Relaxed point defects in AlBiCdTe (Pmn21)

Each is one defect in a periodic cell, named by the atoms that it adds and removes. Nearby atoms may have rearranged, and its site needn't be the most stable one. Unless it was free, the lattice is the bulk crystal's, which may come from another functional.

Bi in place of one Te atom (Al24Bi25Cd24Te23, charge -1), relaxed in r2SCAN+rVV10:
96
Lattice="0 9.072 -12.9024 0 -9.072 -12.9024 -13.5409 9.072 0" pbc="T T T"
Bi -2.273 1.082 -24.337
Te -6.776 5.684 -24.004
Al -11.299 7.982 -22.667
Cd -6.778 3.239 -22.506
Cd -2.214 3.257 -22.484
Bi 0.001 -1.067 -21.091
Bi -9.037 8.013 -21.11
Te -9.036 3.379 -20.78
Te -4.541 3.378 -20.799
Bi -13.532 12.512 -20.806
Al -13.539 10.21 -19.46
Al -4.497 1.107 -19.429
Al -9.041 10.175 -19.425
Cd 0.001 -3.243 -19.297
Cd -9.029 5.828 -19.291
Cd -4.506 5.808 -19.29
Bi -2.242 1.032 -17.878
Bi -6.766 1.061 -17.888
Bi -11.298 10.1 -17.877
Te -2.254 -3.39 -17.557
Te -11.284 5.681 -17.559
Te -6.772 5.681 -17.567
Te -2.271 5.7 -17.534
Al -6.767 -1.104 -16.217
Al -2.269 -1.107 -16.199
Al -11.271 7.962 -16.196
Al -6.771 7.968 -16.216
Al -2.268 7.974 -16.196
Cd -11.281 3.236 -16.063
Cd -6.769 3.239 -16.061
Cd -2.26 3.229 -16.073
Cd -11.28 12.3 -16.076
Bi -9.009 -1.072 -14.66
Bi -4.524 -1.07 -14.653
Bi -0.001 -1.077 -14.656
Bi -9.013 8.002 -14.654
Bi -4.529 8.002 -14.659
Te -13.539 3.371 -14.334
Te -9.025 3.376 -14.331
Te -4.514 3.38 -14.328
Te 0.001 3.377 -14.339
Te -9.029 12.45 -14.329
Al -13.539 1.087 -12.967
Al -9.026 1.082 -12.989
Al -4.514 1.092 -12.979
Al -13.539 10.164 -12.982
Al -9.024 10.163 -12.979
Al -4.51 10.156 -12.986
Cd -0.001 -3.252 -12.826
Cd -4.526 -3.242 -12.839
Cd -9.013 5.829 -12.841
Cd -4.515 5.827 -12.834
Cd 0 5.826 -12.838
Cd -9.026 14.898 -12.835
Bi -11.263 1.079 -11.436
Bi -6.771 1.06 -11.43
Bi -2.256 1.057 -11.426
Bi -11.282 10.13 -11.425
Bi -6.767 10.134 -11.429
Te -2.284 -3.379 -11.132
Te -11.256 5.692 -11.136
Te -6.766 5.683 -11.101
Te -2.258 5.687 -11.109
Te -11.282 14.759 -11.109
Al -6.772 -1.101 -9.751
Al -2.239 -1.111 -9.753
Al -11.3 7.959 -9.755
Al -6.768 7.971 -9.751
Al -2.24 7.983 -9.765
Cd -6.758 3.238 -9.605
Cd -2.248 3.243 -9.61
Cd -11.311 3.256 -9.588
Cd -11.287 12.316 -9.608
Bi -4.507 -1.074 -8.206
Bi 0.001 -1.081 -8.174
Bi -9.034 7.997 -8.206
Bi -4.502 8.013 -8.208
Te -8.991 3.371 -7.894
Te -4.499 3.381 -7.881
Te -13.539 12.461 -7.881
Al -4.513 1.093 -6.532
Al 0.001 1.098 -6.548
Al -9.027 10.163 -6.531
Cd -0.002 -3.291 -6.362
Cd -9.035 5.806 -6.388
Cd -4.509 5.828 -6.388
Bi -6.773 1.061 -4.985
Bi -2.252 1.056 -4.982
Bi -11.287 10.125 -4.981
Te -6.768 5.681 -4.665
Te -11.27 5.7 -4.633
Al -11.272 7.972 -3.292
Cd -6.771 3.24 -3.157
Cd -2.259 3.237 -3.158
Bi -0.001 -1.063 -1.757
Te -4.517 3.378 -1.427

Cd in place of one Al atom (Al23Bi24Cd25Te24, charge -1), relaxed in r2SCAN+rVV10:
96
Lattice="0 9.072 -12.9024 0 -9.072 -12.9024 -13.5409 9.072 0" pbc="T T T"
Bi -2.314 1.078 -24.315
Te -6.771 5.703 -24.039
Al -11.253 8.007 -22.671
Cd -2.297 3.236 -22.514
Cd -6.778 3.253 -22.543
Bi 0 -1.042 -21.147
Bi -9.004 8.012 -21.112
Te -9.026 3.398 -20.8
Te -4.554 3.402 -20.785
Te -0.003 3.397 -20.818
Al 0 1.113 -19.465
Al -4.525 1.111 -19.447
Al -9.016 10.18 -19.445
Cd -0.001 -3.211 -19.315
Cd -8.991 5.842 -19.299
Cd -4.546 5.845 -19.312
Bi -6.777 1.072 -17.888
Bi -2.257 1.083 -17.905
Bi -11.284 10.154 -17.905
Te -2.277 -3.349 -17.612
Te -11.265 5.722 -17.612
Te -2.286 5.676 -17.618
Te -6.765 5.698 -17.542
Al -6.783 -1.082 -16.202
Al -2.26 -1.082 -16.236
Al -2.241 7.944 -16.244
Al -11.284 7.99 -16.235
Al -6.759 7.989 -16.203
Cd -6.778 3.247 -16.058
Cd -11.294 3.289 -16.092
Cd -2.26 3.261 -16.081
Cd -11.282 12.334 -16.081
Bi -4.509 -1.055 -14.669
Bi -9.051 -1.032 -14.67
Bi -0.001 -1.027 -14.683
Bi -9.034 8.018 -14.671
Bi -4.494 8.039 -14.669
Te 0 -5.5 -14.453
Te 0 3.397 -14.359
Te -9.035 3.381 -14.346
Te -4.508 3.399 -14.344
Te -9.033 12.474 -14.346
Cd -13.539 1.15 -13.046
Al -9.012 1.111 -12.957
Al -4.483 1.11 -12.999
Al 0 1.122 -13.014
Al -9.058 10.184 -13.002
Al -4.529 10.182 -12.957
Cd -4.502 -3.248 -12.858
Cd -0.001 -3.194 -12.853
Cd -9.041 5.826 -12.859
Cd -4.507 5.857 -12.856
Cd -0.002 5.852 -12.879
Cd -9.039 14.931 -12.856
Bi -6.73 1.073 -11.457
Bi -6.812 10.146 -11.458
Bi -11.226 1.08 -11.411
Bi -2.238 1.077 -11.438
Bi -11.301 10.15 -11.44
Te -2.254 -3.378 -11.119
Te -11.288 5.69 -11.119
Te -6.775 5.703 -11.136
Te -2.254 5.719 -11.126
Te -11.291 14.787 -11.125
Al -6.763 -1.084 -9.781
Al -2.254 -1.094 -9.773
Al -11.288 7.977 -9.775
Al -6.78 7.989 -9.781
Al -2.29 8.009 -9.767
Cd -11.244 3.236 -9.606
Cd -6.765 3.253 -9.64
Cd -2.252 3.275 -9.633
Cd -11.285 12.345 -9.63
Bi -4.514 -1.043 -8.222
Bi 0 -1.049 -8.213
Bi -9.029 8.027 -8.223
Bi -4.54 8.015 -8.209
Te -8.987 3.4 -7.879
Te -4.512 3.401 -7.904
Te 0 3.4 -7.893
Al -4.505 1.117 -6.544
Al 0 1.114 -6.535
Al -9.036 10.185 -6.541
Cd -0.003 -3.242 -6.404
Cd -8.996 5.844 -6.408
Cd -4.551 5.843 -6.397
Bi -6.764 1.072 -4.985
Bi -2.259 1.072 -4.979
Bi -11.283 10.145 -4.978
Te -11.26 5.674 -4.718
Te -6.776 5.7 -4.64
Al -11.303 7.942 -3.343
Cd -6.763 3.247 -3.156
Cd -2.245 3.288 -3.19
Bi -0.001 -1.107 -1.832
Te -4.505 3.38 -1.444

One Cd vacancy (Al24Bi24Cd23Te24, charge -2), relaxed in r2SCAN+rVV10:
95
Lattice="0 9.072 -12.9024 0 -9.072 -12.9024 -13.5409 9.072 0" pbc="T T T"
Bi -2.247 1.113 -24.308
Te -6.765 5.698 -24.026
Al -11.288 7.992 -22.667
Cd -6.753 3.25 -22.519
Cd -2.115 3.279 -22.435
Bi -0.001 -1.031 -21.097
Bi -9.017 8.028 -21.116
Te -9.027 3.378 -20.799
Te -4.494 3.406 -20.804
Te 0 3.603 -20.624
Al -0.001 1.22 -19.515
Al -4.497 1.125 -19.437
Al -9.044 10.197 -19.436
Cd -0.002 -3.258 -19.322
Cd -9.007 5.833 -19.305
Cd -4.393 5.842 -19.229
Bi -6.776 1.071 -17.898
Bi -2.234 1.122 -17.889
Bi -11.308 10.194 -17.89
Te -2.025 5.736 -17.743
Te -2.264 -3.369 -17.578
Te -11.28 5.699 -17.58
Te -6.741 5.701 -17.578
Al -2.249 7.887 -16.276
Al -6.781 -1.089 -16.211
Al -2.249 -1.064 -16.244
Cd -2.269 3.422 -16.164
Al -11.294 8.006 -16.246
Al -6.76 7.982 -16.212
Cd -11.271 12.493 -16.167
Cd -11.288 3.222 -16.106
Cd -6.765 3.254 -16.071
Bi -9.056 -1.057 -14.675
Bi -4.507 -1.053 -14.675
Bi -0.001 -1.05 -14.666
Bi -9.036 8.018 -14.677
Bi -4.487 8.017 -14.674
Te -0.001 -5.69 -14.357
Te -9.035 3.385 -14.351
Te 0.001 3.404 -14.388
Te -9.047 12.459 -14.352
Te -4.495 3.388 -14.349
Al 0 -7.979 -12.989
Al -9.045 1.101 -12.984
Al -4.49 1.105 -12.984
Al 0 1.142 -13.01
Al -9.053 10.177 -12.987
Al -4.497 10.175 -12.984
Cd -4.522 5.836 -12.852
Cd 0.001 5.836 -12.87
Cd -9.023 14.907 -12.852
Cd -4.489 -3.237 -12.846
Cd -0.001 -3.246 -12.847
Cd -9.053 5.835 -12.845
Bi -2.235 1.037 -11.42
Bi -11.294 1.113 -11.406
Bi -6.767 1.068 -11.445
Bi -11.306 10.108 -11.42
Bi -6.777 10.139 -11.448
Te -2.254 -3.37 -11.113
Te -11.289 5.7 -11.113
Te -6.778 5.699 -11.122
Te -2.256 5.705 -11.123
Te -11.285 14.775 -11.119
Al -6.736 -1.091 -9.751
Al -6.805 7.983 -9.751
Al -2.254 7.991 -9.765
Al -2.099 -1.099 -9.681
Al -11.445 7.971 -9.681
Cd -2.245 3.249 -9.635
Cd -6.79 3.251 -9.613
Cd -11.293 12.319 -9.632
Cd -11.423 3.278 -9.53
Bi -4.464 -1.083 -8.227
Bi -9.078 7.991 -8.228
Bi -4.524 8.026 -8.214
Bi -0.002 -1.483 -7.948
Te 0 3.335 -7.885
Te -9.047 3.408 -7.895
Te -4.511 3.377 -7.898
Al 0 0.945 -6.658
Al -4.491 1.076 -6.544
Al -9.049 10.148 -6.543
Cd -4.535 5.831 -6.402
Cd -9.149 5.848 -6.325
Bi -2.221 1.032 -5.006
Bi -6.765 1.071 -4.995
Bi -11.32 10.105 -5.006
Te -11.516 5.738 -4.839
Te -6.801 5.702 -4.675
Al -11.294 7.889 -3.373
Cd -2.253 3.222 -3.205
Cd -6.777 3.255 -3.169
Bi -0.001 -1.052 -1.781
Te -4.507 3.386 -1.449
